Relaxed structures: amorphous Ta82Zr10Si8 oxide

A learned potential made each cell by melting and quenching, and DFT then relaxed it at 0 K.

A cell of the glass, with its volume free (O70Si2Ta24Zr3), relaxed in r2SCAN+rVV10:
99
Lattice="11.1813 0 0 0 11.1813 0 0 0 11.1813" pbc="T T T"
O 1.591 7.721 0.069
O 4.997 0.967 0.171
O 8.382 5.497 0.418
O 4.642 7.287 0.494
Ta 8.324 3.623 0.597
O 2.657 2.489 0.664
Ta 4.706 2.679 1.048
O 8.768 9.41 1.095
O 6.564 3.116 1.243
O 4.184 4.527 1.319
O 10.741 6.654 1.269
Si 1.061 7.231 1.524
Ta 4.443 9.029 1.532
O 9.403 2.299 1.61
O 0.257 11.111 1.789
O 6.104 9.608 2.002
O 2.078 6.144 2.12
Ta 9.071 6.255 2.096
O 3.384 10.496 2.187
O 7.79 7.474 2.533
O 0.964 8.525 2.523
O 4.361 1.951 2.75
O 8.472 4.5 2.662
Ta 3.92 5.792 2.674
O 4.093 7.755 2.895
Ta 7.862 9.472 2.903
O 8.235 0.154 3.01
O 5.837 5.428 3.131
Ta 9.187 1.761 3.411
Ta 0.201 10.06 3.421
Ta 3.326 0.585 3.602
O 9.72 9.055 3.605
O 10.061 6.381 3.793
O 1.918 1.9 4.017
O 3.336 4.761 4.116
O 10.549 0.527 4.152
O 7.653 2.527 4.156
Ta 6.947 4.353 4.186
O 1.859 10.53 4.387
O 10.326 2.952 4.57
O 7.264 9.237 4.661
O 4.546 0.173 4.856
O 5.541 3.761 5.216
Ta 10.304 7.508 5.238
Ta 0.695 2.259 5.364
O 7.878 5.428 5.41
O 0.129 9.118 5.355
O 4.824 6.258 5.708
Ta 3.775 4.266 5.958
O 2.551 8.414 6.03
O 1.639 3.773 6.065
O 0.039 6.318 6.286
O 3.74 2.389 6.404
O 8.78 7.74 6.354
O 0.738 0.739 6.475
Ta 1.584 10.079 6.493
O 5.143 9.037 6.591
O 6.793 0.089 6.661
Zr 7.1 9.264 6.661
Ta 4.015 7.522 6.761
Zr 4.786 0.694 6.877
O 2.693 5.789 6.878
Ta 7.926 6.105 7.242
O 3.117 10.796 7.165
O 10.787 3.792 7.619
Ta 1.045 5.144 7.629
O 4.714 4.523 7.683
O 7.444 4.278 7.775
O 6.656 7.294 7.883
O 0.824 9.269 8.014
O 8.945 1.907 8.107
O 5.919 2.077 8.096
O 9.286 5.754 8.432
O 8.168 9.885 8.374
Zr 7.441 0.656 8.609
Ta 9.213 3.654 8.703
O 4.056 7.479 8.714
O 0.844 6.578 8.848
O 5.383 10.933 8.814
O 1.977 4.027 8.934
Ta 5.804 3.784 8.95
O 3.217 0.855 9.519
Ta 0.633 8.296 9.672
O 6.013 5.519 9.93
Ta 2.476 2.532 10.018
O 7.476 3.154 10.033
Ta 5.449 7.261 9.987
O 10.037 8.402 10.003
O 0.714 1.814 10.148
O 4.434 3.236 10.187
Si 4.494 11.157 10.152
O 9.831 11.076 10.284
O 6.956 8.311 10.371
O 1.226 10.101 10.427
O 9.839 3.586 10.468
Ta 8.396 9.586 10.458
O 7.379 11.156 10.521
O 4.244 9.692 10.832
Ta 0.206 0.266 11.087

A cell of the glass, with its volume free (O72Si3Ta24Zr3), relaxed in r2SCAN+rVV10:
102
Lattice="11.4297 0 0 0 11.4297 0 0 0 11.4297" pbc="T T T"
O 6.541 5.618 0.083
O 6.327 8.195 0.107
Zr 9.502 5.802 0.227
O 0.262 0.214 0.406
O 1.775 6.755 0.37
O 8.718 4.031 0.54
O 1.756 9.493 0.82
O 1.741 4.228 0.94
Ta 2.914 8.072 0.916
O 6.04 11.42 0.874
O 6.777 2.466 1.182
O 4.516 6.737 1.2
O 4.423 9.602 1.502
O 10.672 6.055 1.807
O 8.309 6.857 1.824
Ta 6.401 6.713 1.897
Ta 0.359 10.481 1.855
Si 6.503 1.06 1.974
O 10.988 8.756 2.035
O 3.802 3.699 2.445
Si 2.239 4.179 2.479
O 7.703 0.314 2.744
O 6.159 5.172 2.92
O 5.372 1.567 3.022
Ta 10.046 7.361 3.006
O 3.169 8.168 2.98
Si 4.555 9.105 3.047
O 10.35 11.147 2.966
O 5.866 8.139 3.112
O 1.702 10.982 3.07
O 1.268 3.105 3.238
O 2.259 5.587 3.288
O 8.776 8.849 3.404
Ta 5.387 3.445 3.464
Ta 8.758 10.624 3.914
O 4.29 10.249 4.141
O 0.191 7.29 4.234
O 7.095 3.017 4.445
O 2.803 1.557 4.604
O 9.426 6.3 4.58
Zr 2.289 7.087 4.583
Ta 2.53 10.846 4.787
O 8.908 0.976 5.086
Ta 1.019 2.678 5.092
O 4.523 3.576 5.101
O 0.429 4.552 5.148
O 7.104 10.432 5.102
O 1.992 9.169 5.272
O 0.802 0.419 5.521
O 4.064 6.792 5.608
O 9.897 10.233 5.551
Ta 10.906 6.029 5.738
Ta 7.37 1.837 5.858
O 10.747 2.362 5.881
O 5.577 1.321 5.983
Ta 10.479 0.467 6.238
Ta 3.809 2.054 6.185
O 1.389 6.665 6.414
O 3.216 0.135 6.52
O 2.158 3.083 6.529
O 6.754 5.296 6.476
O 6.408 8.041 6.504
Ta 5.366 6.467 6.9
Ta 6.798 9.865 6.85
O 9.957 4.847 6.984
O 7.837 2.989 7.207
O 10.679 7.389 7.239
O 7.605 0.321 7.403
O 5.21 10.263 7.619
O 4.365 4.865 7.722
Ta 8.242 4.868 7.664
O 8.366 6.75 8.016
Ta 1.159 7.782 8.03
O 10.216 0.36 8.101
O 2.582 8.988 8.069
O 4.002 2.04 8.166
O 8.335 9.504 8.151
Zr 3.3 10.819 8.455
Ta 9.499 8.102 8.723
O 5.489 6.973 8.78
O 1.555 0.162 9.03
O 11.305 8.844 9.021
Ta 3.976 3.723 9.119
O 1.582 6.468 9.193
Ta 8.252 0.069 9.254
O 8.06 4.49 9.488
O 2.155 3.657 9.633
Ta 11.349 0.514 9.946
O 11.031 2.217 9.974
O 6.885 10.492 10.013
O 7.877 1.749 10.066
O 5.507 3.391 10.176
O 4.203 10.881 10.234
O 9.649 10.899 10.325
O 3.782 5.422 10.377
O 9.266 7.458 10.429
O 11.091 5.164 10.582
Ta 5.167 6.699 10.624
Ta 1.496 5.116 10.72
O 3.954 8.328 10.71
Ta 7.306 3.339 10.95
Ta 5.47 9.985 11.251

A cell of the glass, with its volume free (O70Si2Ta24Zr3), relaxed in r2SCAN+rVV10:
99
Lattice="11.0611 0 0 0 11.0611 0 0 0 11.0611" pbc="T T T"
O 5.119 0.467 0.016
Zr 5.715 7.048 0.118
O 9.608 2.018 0.24
O 3.847 3.689 0.305
Ta 2.738 8.35 0.595
O 9.786 6.492 0.733
O 8.26 4.109 0.811
O 7.395 0.45 1.074
O 1.032 7.846 1.102
O 0.363 11.045 1.135
Ta 2.064 0.696 1.2
O 1.737 5.122 1.196
O 5.606 5.353 1.151
O 9.235 9.421 1.322
Zr 9.499 0.38 1.411
O 4.532 8.234 1.427
O 1.561 2.449 1.643
Si 4.785 4.062 1.587
Ta 5.615 0.9 1.728
O 6.932 7.655 1.734
O 2.748 9.965 1.819
Ta 10.317 8.029 1.873
O 5.756 2.782 1.959
Ta 9.191 5.271 2.064
O 3.723 1.056 2.446
Ta 1.545 4.044 2.71
O 10.662 4.266 2.673
O 3.76 4.307 2.871
O 5.58 10.419 2.895
Ta 5.829 8.277 3.075
O 9.589 6.854 3.166
O 7.702 4.945 3.258
O 0.146 8.999 3.308
O 9.521 0.833 3.41
O 5.315 6.627 3.817
Ta 3.552 10.578 3.804
O 3.973 8.814 4.038
O 1.721 2.701 4.166
O 1.82 5.217 4.337
O 7.33 8.674 4.256
O 1.764 10.868 4.266
Zr 3.905 5.475 4.712
O 7.9 2.812 4.855
Ta 0.309 9.701 5.045
Ta 7.433 4.662 5.084
Ta 9.205 1.464 5.155
O 4.475 0.262 5.359
O 7.451 0.328 5.427
O 10.467 2.834 5.405
O 5.628 4.525 5.533
O 8.216 6.356 5.479
O 9.904 8.498 5.527
Ta 1.192 3.598 5.73
Ta 8.084 8.22 5.922
O 10.393 0.035 6.028
O 3.241 3.989 6.14
O 1.566 8.98 6.149
O 4.151 6.617 6.405
O 6.147 9.174 6.399
Ta 5.986 0.06 6.476
O 0.486 5.121 6.769
O 6.001 2.162 7.037
O 8.187 4.275 6.962
O 1.378 2.501 7.166
O 8.758 1.462 7.38
O 8.522 9.562 7.352
O 7.015 7.124 7.458
Ta 5.082 7.789 7.479
Ta 4.445 3.742 7.641
O 3.93 9.261 7.653
O 2.188 0.091 7.837
Ta 7.528 2.756 8.022
O 1.771 7.366 8.064
Ta 2.053 9.329 8.09
Ta 0.317 6.27 8.195
Ta 9.744 10.752 8.213
O 9.516 6.684 8.274
O 3.711 2.275 8.388
O 6.211 4.362 8.436
O 0.055 9.497 8.44
O 6.224 11.055 8.414
Ta 7.878 5.742 8.563
O 3.518 4.894 8.789
O 10.987 1.068 8.908
Ta 1.713 1.668 8.863
O 5.052 7.204 9.193
O 8.8 3.978 9.312
O 0.771 5.575 9.8
O 8.736 10.765 9.838
O 7.36 2.157 9.908
O 1.599 3.247 9.923
O 2.486 9.185 10.022
O 7.415 6.31 10.19
Ta 6.799 10.806 10.197
O 2.466 0.804 10.498
Ta 2.519 4.805 10.5
O 6.448 9.091 10.493
Si 8.561 3.067 10.697
O 3.344 6.642 10.972

A cell of the glass, with its volume free (O70Si2Ta24Zr3), relaxed in r2SCAN+rVV10:
99
Lattice="11.0858 0 0 0 11.0858 0 0 0 11.0858" pbc="T T T"
O 3.249 3.699 0.06
O 0.317 6.683 0.109
O 4.749 5.633 0.222
O 8.425 6.111 0.299
O 2.205 0.246 0.882
Ta 2.525 2.156 0.923
O 4.598 1.457 1.001
O 9.384 0.94 1.129
O 4.358 8.485 1.103
O 10.212 5.003 1.574
O 8.218 9.909 1.849
O 1.015 2.55 1.901
O 1.844 7.927 1.913
O 6.915 1.493 2.267
Ta 8.47 5.946 2.272
Ta 0.509 6.567 2.26
O 7.544 4.294 2.38
O 1.602 5.014 2.363
O 7.014 7.203 2.424
O 9.857 7.341 2.473
O 3.395 2.791 2.695
Ta 3.373 8.614 2.73
Ta 8.636 0.672 2.827
Ta 5.225 2.082 2.911
Ta 7.233 8.944 3.13
Ta 1.586 3.542 3.602
O 2.352 10.01 3.619
O 10.39 11.022 3.565
O 5.374 9.223 3.734
O 3.58 7.146 3.778
O 4.767 0.634 3.898
O 8.91 2.255 3.873
O 7.338 10.776 4.04
O 8.868 5.423 4.137
O 0.877 6.835 4.096
O 5.933 3.298 4.194
Ta 7.824 3.721 4.273
Ta 0.956 11.027 4.416
O 1.523 1.662 4.474
O 0.027 3.979 4.526
O 8.367 8.472 4.528
O 2.681 4.528 4.799
Ta 2.474 6.412 5.3
Ta 5.625 10.603 5.304
O 6.382 1.225 5.909
O 8.399 3.96 6.049
Zr 10.205 4.959 6.023
O 6.77 7.022 6.049
O 2.226 8.212 6.036
O 0.526 10.416 6.148
O 4.084 0.103 6.38
O 4.09 6.3 6.384
O 9.701 6.975 6.379
Ta 8.262 8.28 6.444
O 0.996 6.04 6.491
O 4.97 9.007 6.529
O 7.266 10.02 6.472
O 9.232 1.021 6.584
Zr 0.452 8.034 6.895
Ta 5.374 7.204 7.33
O 9.789 9.295 7.286
Ta 7.466 0.927 7.406
O 11.048 3.96 7.546
Ta 10.471 0.118 7.701
O 0.69 1.511 7.743
Ta 4.129 10.186 8.005
O 7.515 2.613 8.228
O 7.408 7.814 8.213
O 2.234 10.173 8.319
O 5.819 0.154 8.451
O 2.975 3.981 8.47
Ta 1.28 3.185 8.633
O 8.658 0.072 8.778
O 5.043 5.986 8.828
O 0.669 7.708 8.769
O 4.633 8.444 8.828
O 9.511 6.114 9.212
O 4.875 2.394 9.532
O 10.959 10.984 9.611
Si 7.562 3.084 9.797
Ta 4.504 4.257 9.819
Ta 8.223 7.428 9.932
O 3.845 10.847 9.953
O 1.801 1.799 10.076
O 0.6 4.139 10.125
O 6.482 4.224 10.075
Ta 1.736 10.837 10.146
O 2.766 7.049 10.23
O 9.037 3.542 10.264
Si 1.273 7.621 10.25
Ta 5.444 0.785 10.471
O 9.151 8.902 10.458
O 7.261 1.664 10.56
Ta 4.642 7.332 10.648
Ta 10.122 5.044 10.695
O 6.518 7.704 10.664
O 1.339 9.134 10.819
Zr 8.533 10.832 10.838
O 6.565 10.435 10.972

A cell of the glass, with its volume free (O70Si2Ta24Zr3), relaxed in r2SCAN+rVV10:
99
Lattice="11.1903 0 0 0 11.1903 0 0 0 11.1903" pbc="T T T"
O 5.247 6.303 0.021
Ta 7.861 9.25 0.12
O 0.757 7.745 0.208
O 5.875 10.072 0.233
Ta 5.029 0.672 0.345
O 9.786 4.87 0.342
Ta 5.012 8.137 0.388
Ta 3.398 3.948 0.635
O 0.951 1.214 0.676
O 3.654 2.084 0.713
O 3.37 7.937 1.297
O 6.655 8.274 1.558
O 9.14 9.127 1.576
O 6.146 1.454 1.716
O 1.735 3.706 1.857
Ta 1.574 7.554 1.898
O 10.202 2.806 1.951
O 4.284 4.518 2.136
Ta 9.143 4.558 2.094
O 4.126 10.792 2.057
Ta 0.685 2.19 2.287
O 7.735 3.434 2.375
O 0.177 6.234 2.432
O 8.282 6.257 2.379
O 8.486 0.191 2.645
O 1.34 9.072 2.859
Si 8.94 9.879 3.005
O 2.44 6.239 3.145
O 5.39 6.668 3.057
Ta 7.295 1.588 3.218
Ta 7.126 7.346 3.344
O 1.056 0.658 3.387
Ta 0.899 5.073 3.831
Ta 4.443 10.82 3.833
O 9.962 4.742 3.864
Ta 4.18 5.51 3.909
O 7.85 9.021 3.858
O 10.268 9.861 3.898
O 6.219 0.164 4.035
O 0.448 3.121 4.161
O 3.829 1.488 4.304
O 4.698 9.001 4.398
Ta 0.817 10.312 4.448
O 9.027 1.845 4.527
O 2.646 4.221 4.452
O 6.592 2.586 4.682
O 7.267 6.498 5.032
O 2.791 10.384 5.007
O 4.972 4.359 5.185
Ta 9.872 3.245 5.256
O 3.767 6.788 5.259
O 1.256 8.557 5.412
Ta 3.516 2.809 5.528
O 0.617 5.816 5.48
Ta 3.312 8.534 5.783
O 8.344 4.263 5.949
O 0.144 11.051 6.07
O 9.552 7.23 6.437
O 2.071 2.246 6.508
Ta 6.49 3.262 6.463
Ta 8.055 6.175 6.813
Zr 0.338 7.417 6.802
O 4.756 2.578 6.95
O 10.736 2.86 6.855
O 4.464 9.118 7.131
O 2.402 7.529 7.343
O 7.334 1.932 7.351
O 6.942 7.485 7.591
Si 10.899 10.927 7.633
O 6.532 4.794 7.732
O 2.113 4.565 7.839
O 11.173 9.302 7.966
O 9.411 0.087 8.052
Ta 1.115 2.955 8.111
O 9.114 5.403 8.266
O 0.749 0.756 8.457
Ta 5.74 8.676 8.509
O 6.59 10.272 8.478
O 4.58 6.354 8.627
Zr 2.596 6.147 8.906
O 0.508 6.942 8.872
Zr 7.76 0.793 9.026
O 11.101 3.793 9.306
O 2.19 2.365 9.594
O 8.661 2.54 9.717
Ta 5.782 5.226 9.673
Ta 9.276 4.261 9.781
Ta 11.109 8.508 9.882
O 4.28 8.571 9.873
O 5.999 1.29 10.119
O 6.751 8.068 10.166
O 9.316 8.407 10.213
Ta 1.743 0.605 10.278
O 4.737 3.861 10.304
O 7.504 4.992 10.313
O 0.688 10.168 10.325
O 3.419 11.108 10.482
O 8.299 10.923 10.737
O 2.513 5.342 10.815

A cell of the glass, with its volume free (O72Si3Ta24Zr3), relaxed in r2SCAN+rVV10:
102
Lattice="11.2849 0 0 0 11.2849 0 0 0 11.2849" pbc="T T T"
O 8.233 7.423 0.117
O 10.142 9.895 0.246
O 1.224 0.488 0.328
O 6.968 2.089 0.293
O 2.395 5.611 0.425
O 4.541 4.061 0.51
O 0.54 7.834 0.646
O 9.822 3.224 0.785
Ta 0.758 10.023 0.814
O 5.853 9.459 0.886
Zr 9.999 6.559 0.992
Ta 2.42 7.39 1.006
Ta 7.978 9.173 1.089
Ta 5.52 2.743 1.328
O 2.445 9.351 1.357
O 4.341 7.331 1.56
O 4.354 1.347 1.727
O 8.379 10.761 1.92
O 11.001 5.254 2.128
O 8.346 5.823 2.136
O 9.585 8.352 2.238
O 1.146 2.864 2.36
Ta 10.633 3.444 2.574
O 0.119 10.224 2.577
O 7.05 8.331 2.666
Ta 5.21 8.442 2.759
O 2.081 7 2.899
O 9.451 1.875 3.028
O 6.036 3.186 3.014
O 6.475 0.476 3.176
Si 10.322 9.291 3.372
O 4.332 10.009 3.352
Ta 4.595 0.578 3.487
Ta 8.365 0.503 3.625
O 2.658 0.935 3.728
Ta 7.968 5.676 3.93
O 9.384 4.345 3.989
Ta 2.022 2.639 4.13
O 3.485 3.767 4.15
O 9.387 10.258 4.263
O 6.171 5.237 4.372
O 4.982 7.644 4.443
O 11.223 8.393 4.39
O 0.166 3.187 4.569
Ta 1.41 7.257 4.603
O 8.535 7.29 4.665
O 4.908 1.639 5.032
Ta 5.396 3.573 5.036
O 0.714 5.7 5.224
O 7.945 0.962 5.354
O 2.752 7.951 5.663
Zr 10.337 4.555 5.887
O 6.944 3.128 6.004
O 8.339 5.271 6.036
O 2.012 2.186 6.069
O 5.121 10.045 6.111
O 11.181 0.356 6.296
Ta 4.711 8.106 6.29
O 9.799 2.617 6.616
O 6.562 7.68 6.631
O 9.302 8.791 6.615
O 4.635 4.189 6.667
Ta 8.422 7.1 6.702
Ta 7.999 1.897 7.106
Ta 0.479 2.011 7.087
Ta 10.248 10.257 7.235
O 10.244 6.185 7.263
O 4.271 6.618 7.394
O 0.718 9.277 7.424
O 0.359 3.95 7.47
O 8.829 0.238 7.58
O 6.245 1.122 7.723
Ta 5.015 11.034 7.728
Si 4.766 5.186 7.932
O 3.649 9.075 7.897
O 3.396 0.486 8.274
O 8.23 7.046 8.645
O 6.192 5.267 8.674
Ta 1.974 8.67 8.668
O 0.96 1.317 8.754
O 8.33 2.838 8.838
O 1.441 6.9 8.828
Zr 0.07 5.482 8.89
O 3.681 4.694 9.046
O 5.76 9.938 9.057
O 10.152 10.093 9.095
Ta 2.364 0.583 10.012
O 1.112 4.071 9.996
Ta 7.253 6.269 9.996
O 1.412 9.941 9.965
O 5.795 7.423 10.299
Si 9.319 10.685 10.348
O 10.201 5.838 10.424
O 9.294 1.001 10.495
O 3.218 8.102 10.473
O 3.064 2.218 10.598
Ta 2.854 4.128 10.586
Ta 4.882 9.136 10.558
O 7.855 10.035 10.616
Ta 8.519 2.781 10.741
O 3.822 10.768 10.651
O 7.718 4.6 10.824
